Relaxed surfaces of CuRh2Mg3 (P-3m1)

Miller indices refer to the conventional cell with roughly a = 4.4 Å, c = 5.3 Å. A slab's termination, or an adsorbate's site, needn't be the most stable one. Unless it was free, the lattice is the bulk crystal's, which may come from another functional.

A (11-20) slab (5 Cu, 15 Mg and 10 Rh atoms), relaxed in r2SCAN+rVV10:
30
Lattice="5.3136 0 0 0 7.5429 0 0 0 23.0498" pbc="T T F"
Mg 1.01 2.553 6.961
Mg 4.303 4.99 6.961
Mg 2.657 0 7.103
Rh 3.686 2.466 7.326
Rh 1.627 5.077 7.326
Cu 0 0 7.414
Cu 0 3.771 9.249
Rh 1.681 1.274 9.266
Mg 2.657 3.771 9.342
Rh 3.633 6.268 9.266
Mg 4.357 1.259 9.434
Mg 0.957 6.284 9.434
Cu 0 0 11.525
Mg 2.657 0 11.525
Mg 0.901 2.513 11.525
Rh 3.554 2.537 11.525
Rh 1.759 5.006 11.525
Mg 4.413 5.03 11.525
Mg 4.357 1.259 13.616
Mg 0.957 6.284 13.616
Mg 2.657 3.771 13.707
Rh 1.681 1.274 13.784
Cu 0 3.771 13.801
Rh 3.633 6.268 13.784
Cu 0 0 15.636
Rh 3.686 2.466 15.723
Rh 1.627 5.077 15.723
Mg 2.657 0 15.947
Mg 1.01 2.553 16.089
Mg 4.303 4.99 16.089

A (10-12) slab (5 Cu, 15 Mg and 10 Rh atoms), relaxed in r2SCAN+rVV10:
30
Lattice="4.3549 0 0 0 9.2266 0 0 0 23.1107" pbc="T T F"
Mg 0 1.53 7.022
Mg 0 4.551 7.039
Mg 0 7.749 7.126
Rh 2.177 0.02 7.319
Rh 2.177 3.104 7.417
Cu 2.177 6.083 7.424
Rh 0 6.098 9.221
Cu 0 3.043 9.318
Rh 0 0.041 9.385
Mg 2.177 1.503 9.413
Mg 2.177 7.705 9.4
Mg 2.177 4.595 9.483
Rh 2.177 3.011 11.545
Mg 0 7.653 11.492
Mg 0 1.527 11.618
Mg 0 4.59 11.555
Rh 2.177 6.169 11.565
Cu 2.177 9.203 11.555
Mg 2.177 4.586 13.628
Mg 2.177 1.476 13.711
Mg 2.177 7.678 13.697
Rh 0 9.139 13.726
Cu 0 6.137 13.792
Rh 0 3.083 13.89
Cu 2.177 3.098 15.687
Rh 2.177 6.076 15.694
Rh 2.177 9.161 15.792
Mg 0 1.432 15.985
Mg 0 4.63 16.072
Mg 0 7.65 16.088

A (10-10) slab (8 Cu, 24 Mg and 16 Rh atoms), relaxed in r2SCAN+rVV10:
48
Lattice="5.3136 0 0 0 8.7098 0 0 0 29.4258" pbc="T T F"
Mg 2.599 0 7.149
Cu 0.045 0 7.646
Mg 4.25 2.37 8.245
Mg 4.25 6.34 8.245
Rh 1.612 1.989 8.526
Rh 1.612 6.721 8.526
Mg 1.06 4.355 9.413
Rh 3.665 0 9.562
Rh 3.69 4.355 9.785
Mg 0.986 0 9.938
Cu 0.017 2.285 10.841
Cu 0.017 6.425 10.841
Mg 2.699 2.152 10.939
Mg 2.699 6.558 10.939
Rh 1.698 4.355 12.086
Mg 4.43 0 12.157
Rh 1.791 0 12.316
Mg 4.383 4.355 12.255
Mg 0.919 2.208 13.427
Mg 0.919 6.502 13.427
Rh 3.597 2.157 13.471
Rh 3.597 6.552 13.471
Mg 2.615 4.355 14.639
Cu 0.033 0 14.663
Mg 2.698 0 14.787
Cu 5.281 4.355 14.763
Mg 4.394 2.147 15.999
Rh 1.716 2.197 15.954
Rh 1.716 6.512 15.954
Mg 4.394 6.562 15.999
Rh 3.523 4.355 17.109
Mg 0.931 0 17.171
Rh 3.616 0 17.34
Mg 0.884 4.355 17.269
Mg 2.615 2.203 18.487
Mg 2.615 6.506 18.487
Cu 5.297 2.07 18.585
Cu 5.297 6.64 18.585
Mg 4.327 4.355 19.488
Rh 1.624 0 19.641
Rh 1.649 4.355 19.864
Mg 4.254 0 20.013
Rh 3.702 2.366 20.899
Rh 3.702 6.344 20.899
Mg 1.064 1.985 21.181
Mg 1.064 6.725 21.181
Cu 5.269 4.355 21.78
Mg 2.714 4.355 22.277

A (21-30) slab (16 Cu, 48 Mg and 32 Rh atoms), relaxed in r2SCAN+rVV10:
96
Lattice="5.3136 0 0 0 23.0439 0 0 0 25.7438" pbc="T T F"
Mg 2.522 0.033 7.184
Mg 4.162 20.395 7.395
Cu 5.3 22.793 7.526
Mg 4.293 9.109 7.557
Rh 1.517 20.665 7.823
Mg 0.795 6.46 7.925
Rh 1.631 8.841 7.9
Mg 1.046 18.1 7.888
Rh 3.498 6.643 8.254
Rh 3.72 18.031 8.328
Mg 2.674 4.099 8.478
Mg 2.676 15.605 8.516
Cu 0.029 4.091 8.811
Cu 0.011 15.71 8.837
Mg 4.36 13.095 8.875
Rh 1.638 1.675 9.037
Mg 4.33 1.667 9.001
Rh 1.696 13.268 9.213
Mg 0.977 10.769 9.41
Rh 3.607 22.189 9.415
Rh 3.635 10.679 9.569
Mg 0.954 22.244 9.728
Cu 0.004 8.265 9.936
Cu 5.302 19.714 9.887
Mg 2.646 19.748 10.036
Mg 2.651 8.24 10.104
Rh 1.696 5.742 10.413
Rh 1.708 17.27 10.401
Mg 4.366 5.803 10.504
Mg 4.378 17.29 10.632
Rh 3.622 3.301 10.94
Rh 3.643 14.779 10.905
Mg 0.97 3.282 11.002
Mg 0.962 14.833 11.054
Mg 2.68 0.825 11.384
Cu 0.014 12.346 11.373
Cu 5.303 0.867 11.507
Mg 2.691 12.337 11.452
Rh 1.7 9.908 11.905
Mg 4.398 9.874 11.925
Mg 4.398 21.391 11.868
Rh 1.741 21.393 11.992
Mg 0.91 7.412 12.387
Rh 3.571 7.421 12.399
Mg 0.925 18.901 12.359
Rh 3.573 18.962 12.429
Cu 5.299 4.949 12.81
Mg 2.643 4.951 12.869
Cu 0.015 16.449 12.933
Mg 2.671 16.447 12.875
Rh 1.741 2.436 13.315
Rh 1.743 13.977 13.345
Mg 4.389 2.497 13.385
Mg 4.404 13.986 13.357
Rh 3.573 0.005 13.752
Mg 0.915 11.524 13.819
Rh 3.613 11.49 13.839
Mg 0.916 0.007 13.875
Cu 0.011 20.531 14.237
Mg 2.623 9.061 14.292
Cu 5.3 9.052 14.371
Mg 2.634 20.573 14.36
Mg 4.351 6.565 14.689
Mg 4.343 18.116 14.742
Rh 1.67 6.619 14.838
Rh 1.692 18.097 14.804
Mg 0.935 4.108 15.112
Mg 0.947 15.595 15.24
Rh 3.606 4.128 15.343
Rh 3.617 15.656 15.331
Mg 2.663 13.157 15.639
Mg 2.668 1.65 15.708
Cu 5.31 13.133 15.808
Cu 0.011 1.684 15.857
Mg 4.359 22.198 16.016
Rh 1.678 10.719 16.175
Mg 4.336 10.629 16.334
Rh 1.707 22.253 16.328
Rh 3.617 8.13 16.53
Mg 0.983 19.731 16.743
Rh 3.676 19.723 16.707
Cu 5.303 5.688 16.907
Mg 0.954 8.303 16.868
Cu 5.285 17.306 16.932
Mg 2.637 5.793 17.228
Mg 2.64 17.299 17.266
Rh 1.593 3.367 17.416
Rh 1.816 14.755 17.49
Rh 3.683 12.557 17.844
Mg 4.518 14.938 17.819
Rh 3.796 0.733 17.921
Mg 4.268 3.298 17.856
Mg 1.02 12.289 18.187
Cu 0.014 21.649 18.218
Mg 1.152 1.003 18.348
Mg 2.792 21.365 18.559

A (20-23) slab (16 Cu, 48 Mg and 32 Rh atoms), relaxed in r2SCAN+rVV10:
96
Lattice="8.7098 0 0 2.1774 15.5226 0 0 0 24.6682" pbc="T T F"
Mg 4.515 14.043 7.331
Mg 8.522 14.023 7.292
Cu 2.162 15.235 7.534
Mg 4.243 10.943 7.643
Mg 8.806 10.936 7.646
Rh 2.163 12.676 7.809
Rh 6.522 12.395 7.881
Rh 6.527 9.557 8.128
Mg 4.42 7.964 8.151
Mg 8.638 7.958 8.157
Rh 2.173 9.356 8.165
Mg 4.296 4.78 8.453
Mg 8.767 4.787 8.511
Cu 6.528 6.255 8.7
Cu 2.178 6.447 8.684
Mg 4.39 1.727 8.799
Mg 8.676 1.867 8.941
Rh 2.205 3.347 9.094
Rh 6.505 3.461 9.053
Rh 6.609 0.253 9.249
Rh 2.103 0.329 9.263
Mg 6.519 14.396 9.527
Cu 4.39 12.757 9.717
Cu 8.679 12.776 9.694
Mg 2.199 14.305 9.766
Mg 2.174 11.248 9.956
Mg 6.537 11.204 10.082
Rh 4.343 9.782 10.182
Rh 8.72 9.775 10.184
Rh 4.353 6.593 10.434
Mg 6.529 8.224 10.376
Rh 8.709 6.606 10.456
Mg 2.179 8.22 10.472
Cu 4.357 3.582 10.895
Mg 2.177 5.141 10.935
Cu 8.703 3.606 10.99
Mg 6.53 5.152 10.955
Mg 6.526 2.066 11.209
Mg 2.178 2.075 11.296
Rh 4.359 0.668 11.412
Rh 8.701 0.702 11.51
Mg 4.361 14.627 11.713
Mg 8.705 14.605 11.698
Rh 6.53 13.083 11.847
Rh 2.182 13.003 11.931
Mg 4.369 11.582 12.19
Mg 8.697 11.58 12.18
Cu 2.178 10.077 12.303
Cu 6.532 9.972 12.365
Mg 4.341 8.468 12.478
Mg 8.722 8.469 12.488
Rh 6.528 7.046 12.737
Rh 2.18 6.966 12.821
Mg 4.349 5.422 12.955
Mg 8.714 5.445 12.97
Rh 6.541 3.825 13.158
Rh 2.173 3.859 13.256
Mg 4.355 2.452 13.372
Mg 8.717 2.461 13.459
Cu 6.539 0.921 13.678
Mg 2.18 14.897 13.713
Mg 6.533 14.908 13.733
Cu 2.176 0.945 13.774
Mg 6.531 11.83 14.196
Rh 8.71 13.444 14.212
Rh 4.357 13.457 14.234
Mg 2.181 11.825 14.293
Rh 4.367 10.267 14.486
Rh 8.699 10.274 14.484
Mg 2.173 8.845 14.586
Mg 6.536 8.802 14.712
Mg 6.51 5.744 14.902
Cu 4.319 7.293 14.951
Cu 8.741 7.273 14.974
Mg 2.191 5.654 15.141
Rh 4.429 4.198 15.406
Rh 8.633 4.274 15.419
Rh 8.737 1.066 15.616
Rh 4.328 1.18 15.574
Mg 6.566 2.659 15.728
Mg 2.142 2.8 15.87
Cu 6.531 13.602 15.984
Cu 2.182 13.795 15.968
Mg 4.414 15.27 16.215
Mg 8.653 15.263 16.157
Rh 2.183 10.492 16.54
Rh 6.537 10.693 16.503
Mg 4.29 12.085 16.517
Mg 8.781 12.091 16.511
Rh 2.187 7.655 16.787
Rh 6.547 7.373 16.859
Mg 4.467 9.107 17.025
Mg 8.614 9.114 17.022
Cu 6.548 4.814 17.134
Mg 4.195 6.006 17.337
Mg 8.898 6.026 17.376

A (11-22) slab (14 Cu, 42 Mg and 28 Rh atoms), relaxed in r2SCAN+rVV10 with the first 32 atoms held:
84
Lattice="7.5429 0 0 0 13.7404 0 0 0 26.1287" pbc="T T F"
Mg 2.514 2.045 11.124
Rh 6.286 5.472 11.132
Mg 2.514 8.916 11.124
Rh 6.286 12.342 11.132
Rh 5.029 1.43 11.629
Mg 1.257 4.856 11.636
Rh 5.029 8.3 11.629
Mg 1.257 11.726 11.636
Mg 0 0.706 12.222
Cu 3.771 4.141 12.222
Mg 0 7.576 12.222
Cu 3.771 11.011 12.222
Mg 6.286 3.426 12.808
Rh 2.514 6.852 12.816
Mg 6.286 10.296 12.808
Rh 2.514 13.722 12.816
Rh 1.257 2.81 13.313
Mg 5.029 6.236 13.32
Rh 1.257 9.68 13.313
Mg 5.029 13.106 13.32
Mg 3.771 2.086 13.906
Cu 0 5.521 13.906
Mg 3.771 8.956 13.906
Cu 0 12.391 13.906
Rh 6.286 1.362 14.5
Mg 2.514 4.806 14.492
Rh 6.286 8.232 14.5
Mg 2.514 11.676 14.492
Mg 1.257 0.746 15.004
Rh 5.029 4.19 14.997
Mg 1.257 7.616 15.004
Rh 5.029 11.06 14.997
Cu 4.988 0.671 7.11
Mg 3.89 3.414 7.14
Mg 2.679 12.934 7.746
Mg 2.632 6.206 7.767
Rh 6.178 2.695 8.019
Rh 6.104 9.718 8.027
Mg 1.151 2.028 8.178
Mg 1.172 9.024 8.171
Rh 5.066 12.23 8.317
Rh 4.98 5.427 8.364
Mg 7.538 4.869 8.745
Mg 0.053 11.743 8.786
Cu 3.686 1.44 8.917
Cu 3.772 8.375 8.857
Rh 2.448 4.033 9.315
Mg 6.282 0.575 9.426
Mg 6.251 7.51 9.359
Rh 2.501 10.915 9.417
Rh 1.313 0.05 9.893
Rh 1.254 6.953 9.859
Mg 4.969 3.484 10.047
Mg 4.974 10.351 10.093
Cu 7.527 2.768 10.472
Mg 3.748 6.206 10.521
Cu 7.515 9.633 10.457
Mg 3.783 13.051 10.522
Cu 3.781 0.024 15.646
Mg 0.008 3.446 15.619
Mg 0.007 10.347 15.598
Cu 3.791 6.909 15.663
Mg 6.328 13.071 16.026
Mg 6.349 6.18 16.069
Rh 2.503 9.608 16.241
Rh 2.485 2.696 16.253
Mg 5.042 2.122 16.729
Rh 1.298 12.501 16.716
Rh 1.303 5.599 16.807
Mg 5.076 9.11 16.791
Cu 0.091 1.205 17.296
Cu 7.537 8.253 17.27
Mg 3.753 11.69 17.335
Mg 3.746 4.747 17.38
Rh 6.32 11.252 17.747
Rh 6.286 4.218 17.81
Mg 2.559 7.61 17.937
Mg 2.682 0.652 17.982
Rh 5.076 6.894 18.053
Rh 5.312 13.715 18.182
Mg 1.131 10.453 18.345
Mg 1.117 3.425 18.378
Mg 7.407 6.209 18.954
Cu 6.294 2.108 19.055

A (21-30) slab (8 Cu, 24 Mg and 16 Rh atoms), relaxed in r2SCAN+rVV10 with the first 20 atoms held:
48
Lattice="5.3136 0 0 0 11.522 0 0 0 25.2686" pbc="T T F"
Rh 1.721 5.761 10.496
Mg 4.389 5.761 10.496
Mg 0.925 3.292 10.971
Rh 3.593 3.292 10.971
Cu 0 0.823 11.446
Mg 2.657 0.823 11.446
Rh 1.721 9.876 11.922
Mg 4.389 9.876 11.922
Mg 0.925 7.407 12.397
Rh 3.593 7.407 12.397
Cu 0 4.938 12.872
Mg 2.657 4.938 12.872
Rh 1.721 2.469 13.347
Mg 4.389 2.469 13.347
Mg 0.925 0 13.822
Rh 3.593 0 13.822
Cu 0 9.053 14.297
Mg 2.657 9.053 14.297
Rh 1.721 6.584 14.773
Mg 4.389 6.584 14.773
Mg 2.551 0.033 7.187
Mg 4.203 8.902 7.422
Cu 0.005 11.308 7.522
Rh 1.553 9.128 7.806
Mg 0.986 6.574 7.937
Rh 3.644 6.519 8.256
Mg 2.624 4.068 8.507
Cu 5.303 4.18 8.74
Rh 1.639 1.655 9.048
Mg 4.331 1.698 9.006
Rh 3.63 10.687 9.439
Mg 0.971 10.712 9.689
Cu 0.001 8.221 9.926
Mg 2.662 8.224 10.024
Mg 0.931 4.096 15.216
Rh 3.605 4.134 15.317
Mg 2.65 1.651 15.634
Cu 5.298 1.63 15.796
Rh 1.708 10.723 16.168
Mg 4.368 10.626 16.293
Rh 3.606 8.132 16.57
Mg 0.96 8.306 16.821
Cu 5.29 5.786 16.948
Mg 2.612 5.752 17.231
Rh 1.769 3.227 17.477
Rh 3.664 1.002 17.824
Mg 4.476 3.398 17.798
Mg 0.999 0.76 18.177

A (10-13) slab (14 Cu, 42 Mg and 28 Rh atoms), relaxed in r2SCAN+rVV10:
84
Lattice="8.7098 0 0 2.1774 12.5 0 0 0 25.5625" pbc="T T F"
Mg 2.331 1.512 7.42
Mg 6.384 1.516 7.428
Cu 8.715 0.242 7.54
Rh 8.711 2.854 7.828
Mg 2.074 4.549 7.782
Mg 6.636 4.545 7.788
Rh 4.354 3.169 7.889
Mg 2.221 7.548 8.313
Mg 6.489 7.553 8.294
Rh 4.357 6.001 8.429
Rh 8.708 6.118 8.475
Cu 8.692 8.951 8.935
Cu 4.373 9.051 8.91
Mg 6.553 10.722 8.882
Mg 2.153 10.584 8.977
Rh 4.279 12.086 9.226
Rh 8.782 12.124 9.265
Mg 4.352 1.101 9.552
Mg 8.714 1.168 9.773
Rh 2.201 2.699 9.856
Rh 6.513 2.695 9.869
Mg 8.71 4.122 10.118
Mg 4.358 4.145 10.196
Cu 2.177 5.685 10.291
Cu 6.535 5.672 10.295
Mg 4.366 7.184 10.706
Rh 6.535 8.71 10.716
Mg 8.699 7.17 10.76
Rh 2.174 8.665 10.768
Mg 4.354 10.239 11.139
Mg 8.709 10.244 11.159
Rh 6.534 11.742 11.443
Rh 2.175 11.723 11.536
Mg 2.188 0.737 11.646
Mg 6.523 0.753 11.688
Cu 4.344 2.244 11.993
Cu 8.72 2.284 12.071
Mg 2.179 3.815 12.284
Mg 6.531 3.791 12.315
Rh 8.705 5.245 12.51
Rh 4.36 5.264 12.504
Mg 2.177 6.802 12.781
Mg 6.532 6.802 12.781
Rh 8.705 8.34 13.058
Rh 4.359 8.359 13.052
Mg 6.534 9.813 13.247
Mg 2.176 9.789 13.279
Cu 4.345 11.32 13.491
Cu 8.72 11.36 13.57
Mg 4.364 0.351 13.875
Mg 8.7 0.366 13.916
Rh 2.18 1.881 14.027
Rh 6.531 1.861 14.119
Mg 4.355 3.359 14.404
Mg 8.711 3.365 14.424
Rh 2.181 4.939 14.795
Rh 6.529 4.894 14.846
Mg 4.365 6.433 14.802
Mg 8.699 6.42 14.857
Cu 2.178 7.918 15.271
Cu 6.53 7.931 15.267
Mg 4.355 9.482 15.445
Mg 8.707 9.459 15.366
Rh 2.154 10.905 15.706
Rh 6.552 10.908 15.693
Mg 4.351 12.436 15.789
Mg 6.535 0.002 16.011
Rh 4.283 1.48 16.297
Rh 8.786 1.517 16.337
Mg 2.202 3.02 16.585
Cu 4.373 4.653 16.628
Mg 6.512 2.882 16.68
Cu 8.691 4.553 16.652
Rh 4.357 7.485 17.087
Rh 8.708 7.603 17.134
Mg 2.134 6.056 17.249
Mg 6.575 6.051 17.268
Rh 8.711 10.435 17.674
Rh 4.353 10.75 17.734
Mg 2.281 9.055 17.78
Mg 6.428 9.059 17.775
Cu 2.172 0.862 18.022
Mg 6.68 12.088 18.134
Mg 10.734 12.092 18.142

A (10-11) slab (10 Cu, 30 Mg and 20 Rh atoms), relaxed in r2SCAN+rVV10:
60
Lattice="6.8702 0 0 -2.7605 8.2608 0 0 0 29.7175" pbc="T T F"
Mg 4.766 1.784 7.595
Mg 3.478 5.574 7.554
Cu 3.902 8.203 7.59
Rh 1.578 7.379 8.331
Rh 2.708 3.233 8.446
Mg 2.107 0.633 8.546
Mg 0.535 4.84 8.469
Rh 0.01 2.206 9.134
Rh -1.484 6.479 9.163
Mg 4.886 3.918 9.695
Mg 3.435 8.049 9.957
Cu 2.699 5.456 10.149
Cu 4.076 1.404 10.203
Mg 0.634 7.094 10.716
Mg 1.972 2.954 10.804
Rh 0.022 4.612 11.241
Rh 1.44 0.463 11.326
Mg 6.168 2.07 11.76
Mg 4.778 6.179 11.766
Rh 4.068 3.654 12.227
Rh 2.655 7.775 12.343
Mg 3.454 1.163 12.838
Mg 2.059 5.27 12.813
Cu 1.339 2.736 13.347
Cu -0.024 6.886 13.316
Mg 0.642 0.205 13.806
Mg -0.743 4.351 13.784
Rh 5.521 1.84 14.371
Rh 4.128 5.975 14.379
Mg 3.419 3.44 14.822
Mg 2.009 7.557 14.896
Rh 2.667 0.896 15.346
Rh 1.3 5.022 15.339
Mg 0.677 2.531 15.911
Mg -0.699 6.646 15.933
Cu 6.85 0 16.371
Cu 5.452 4.111 16.402
Mg 4.734 1.573 16.88
Mg 3.368 5.727 16.904
Rh 2.773 3.222 17.374
Rh 1.36 7.343 17.49
Mg 2.021 0.666 17.958
Mg 0.65 4.818 17.952
Rh -0.122 2.273 18.391
Rh -1.464 6.385 18.476
Mg 3.456 8.043 18.913
Mg 4.793 3.903 19.001
Cu 4.112 1.332 19.515
Cu 2.729 5.541 19.568
Mg 1.993 2.948 19.761
Mg 0.542 7.079 20.023
Rh 1.308 0.531 20.583
Rh 0.042 4.518 20.555
Mg 6.082 2.103 21.172
Mg -1.978 6.157 21.249
Rh 2.72 7.764 21.272
Rh 3.85 3.618 21.386
Mg 3.422 0.952 22.122
Cu 1.525 2.794 22.128
Mg 1.949 5.423 22.164

A (21-31) slab (16 Cu, 48 Mg and 32 Rh atoms), relaxed in r2SCAN+rVV10:
96
Lattice="9.2266 0 0 0.0462 13.7403 0 0 0 25.3543" pbc="T T F"
Mg 6.579 13.03 7.25
Mg 6.791 6.256 7.331
Cu 9.107 13.579 7.602
Mg 1.623 5.058 7.835
Mg 1.64 11.701 7.816
Rh 4.398 5.224 7.947
Mg 5.863 3.136 8.02
Mg 5.871 10.036 8.035
Rh 4.287 12.041 7.99
Rh 8.204 4.235 8.207
Rh 8.228 11.167 8.227
Mg 0.438 8.902 8.501
Mg 0.533 2.148 8.566
Cu 3.164 2.95 8.707
Cu 3.125 9.698 8.77
Rh 7.258 1.167 8.966
Mg 4.531 0.648 9.143
Mg 4.607 7.528 9.147
Rh 7.213 8.128 9.112
Rh 1.939 0.062 9.397
Rh 2.061 7.04 9.501
Mg 8.818 6.192 9.694
Cu 6.212 5.474 9.848
Cu 6.146 12.297 9.849
Mg 8.776 12.971 9.936
Mg 3.563 4.932 10.249
Rh 1.082 4.074 10.321
Mg 3.516 11.764 10.302
Rh 1.06 10.843 10.354
Mg 7.698 3.395 10.546
Mg 7.694 10.291 10.648
Rh 5.104 2.789 10.667
Rh 5.122 9.675 10.703
Mg 2.585 2.005 11.06
Cu 0.065 8.279 11.239
Mg 2.639 8.916 11.162
Cu 0.019 1.408 11.298
Mg 6.614 0.7 11.475
Mg 6.661 7.596 11.565
Rh 4.176 6.871 11.784
Rh 4.165 13.728 11.797
Mg 1.532 6.178 12
Mg 1.547 13.039 12.029
Rh 8.181 5.524 12.157
Rh 8.166 12.403 12.318
Mg 5.678 4.771 12.422
Mg 5.666 11.63 12.467
Cu 3.092 4.114 12.626
Cu 3.098 11.017 12.728
Mg 0.523 3.501 12.887
Mg 0.512 10.36 12.932
Rh 7.25 2.728 13.037
Rh 7.235 9.607 13.197
Mg 4.642 2.092 13.326
Mg 4.657 8.953 13.354
Rh 2.024 1.403 13.558
Rh 2.013 8.26 13.571
Mg 8.755 7.535 13.79
Mg 8.756 0.691 13.879
Cu 6.124 6.852 14.115
Cu 6.171 13.723 14.056
Mg 3.551 6.215 14.193
Mg 3.604 13.126 14.294
Mg 7.722 4.84 14.706
Rh 1.067 5.456 14.651
Rh 1.085 12.342 14.687
Mg 7.718 11.736 14.808
Rh 5.13 4.288 15
Rh 5.108 11.057 15.033
Mg 2.673 3.367 15.052
Mg 2.627 10.199 15.105
Mg 6.64 2.16 15.419
Cu 0.044 2.834 15.506
Cu 9.204 9.657 15.506
Mg 6.598 8.939 15.66
Rh 4.129 8.091 15.853
Rh 4.205 1.329 15.958
Mg 1.612 0.742 16.212
Rh 8.203 7.003 16.242
Mg 1.582 7.603 16.208
Rh 8.112 0.223 16.389
Cu 3.065 5.433 16.584
Cu 3.026 12.181 16.648
Mg 5.657 12.983 16.788
Mg 5.752 6.229 16.853
Rh 7.188 3.964 17.128
Rh 7.212 10.896 17.148
Mg 0.319 5.095 17.319
Mg 0.327 11.995 17.334
Rh 1.902 3.09 17.364
Rh 1.791 9.907 17.407
Mg 4.549 3.43 17.538
Mg 4.566 10.073 17.519
Cu 6.309 1.552 17.753
Mg 8.625 8.875 18.024
Mg 8.837 2.101 18.105

A (0001) slab (6 Cu, 18 Mg and 12 Rh atoms), relaxed in r2SCAN+rVV10:
36
Lattice="4.3549 0 0 0 7.5429 0 0 0 30.2809" pbc="T T F"
Cu 0 7.506 7.576
Mg 2.177 1.411 7.951
Mg 0 4.92 8.017
Rh 2.177 6.416 8.807
Rh 0 2.423 9.001
Mg 2.177 3.825 9.722
Mg 0 7.513 9.977
Rh 0 4.991 10.735
Rh 2.177 1.307 10.758
Mg 2.177 6.292 11.524
Mg 0 2.515 11.602
Cu 2.177 3.782 12.43
Cu 0 7.537 12.55
Mg 2.177 1.264 13.39
Mg 0 5.024 13.396
Rh 0 2.505 14.226
Rh 2.177 6.299 14.197
Mg 2.177 3.784 15.107
Mg 0 7.531 15.174
Rh 2.177 1.267 16.055
Rh 0 5.016 16.084
Mg 0 2.507 16.891
Mg 2.177 6.29 16.885
Cu 2.177 3.777 17.731
Cu 0 7.533 17.851
Mg 2.177 1.257 18.679
Mg 0 5.022 18.757
Rh 0 2.464 19.523
Rh 2.177 6.323 19.546
Mg 2.177 3.802 20.304
Mg 0 7.49 20.559
Rh 2.177 1.349 21.28
Rh 0 4.898 21.474
Mg 0 2.361 22.33
Mg 2.177 6.395 22.263
Cu 2.177 3.809 22.705
